Relaxed structures from a DFT study of one W atom on free-standing monolayer h-BN with a single B vacancy, at 6% biaxial tension

They can include metastable forms and reference structures, such as a clean host or a free molecule. Learned potentials proposed many of the starting structures, and made any amorphous part.

A slab (B35N36W, net moment 1 μB), relaxed in r2SCAN+rVV10:
72
Lattice="15.8962 0 0 -7.9481 13.7665 0 0 0 14" pbc="T T F"
B 7.947 0.001 6.57
N 2.666 1.54 6.625
N 5.314 1.532 6.582
N 7.947 1.532 6.574
N 10.579 1.532 6.582
N 13.227 1.54 6.625
B 3.986 2.302 6.597
B 6.628 2.299 6.578
B 9.266 2.299 6.578
B 11.908 2.302 6.597
B -1.352 2.415 6.622
B 1.349 2.415 6.622
N 3.983 3.838 6.582
N 6.626 3.826 6.579
N 9.267 3.826 6.579
N 11.91 3.838 6.582
N -1.354 3.909 6.569
N 1.352 3.909 6.569
B -2.672 4.632 6.57
B -0.001 4.646 6.569
B 2.67 4.632 6.57
B 5.304 4.592 6.578
B 7.947 4.589 6.579
B 10.589 4.592 6.578
N -2.659 6.141 6.568
N 2.656 6.141 6.568
N 5.299 6.118 6.574
N 7.947 6.114 6.579
N 10.595 6.118 6.574
N -0.001 6.151 6.565
B -1.329 6.9 6.566
B 1.327 6.9 6.566
B 3.974 6.883 6.57
B 6.623 6.876 6.578
B 9.271 6.876 6.578
B 11.92 6.883 6.57
N -3.96 8.395 6.567
N -1.321 8.416 6.565
N 1.319 8.416 6.565
N 3.957 8.395 6.568
N 6.616 8.397 6.582
N 9.278 8.397 6.581
B -5.274 9.138 6.57
B 5.271 9.138 6.57
B -2.638 9.167 6.566
B -0.001 9.178 6.565
B 2.636 9.167 6.566
B 7.947 9.162 6.596
N -5.24 10.64 6.569
N 5.238 10.64 6.569
N -2.623 10.691 6.565
N -0.001 10.702 6.565
N 2.62 10.691 6.565
N 7.947 10.686 6.625
B -6.534 11.389 6.622
B -3.926 11.444 6.569
B 3.923 11.444 6.569
B 6.531 11.389 6.622
B -1.31 11.467 6.566
B 1.308 11.467 6.566
N -3.888 12.984 6.569
N -1.303 12.997 6.567
N 1.3 12.997 6.568
N 3.885 12.984 6.569
B -5.183 13.729 6.622
B 5.18 13.729 6.622
B -2.603 13.764 6.57
B 2.6 13.764 6.57
N -0.001 1.814 6.717
N -6.378 12.86 6.717
N 6.376 12.86 6.717
W -0.001 0 7.435
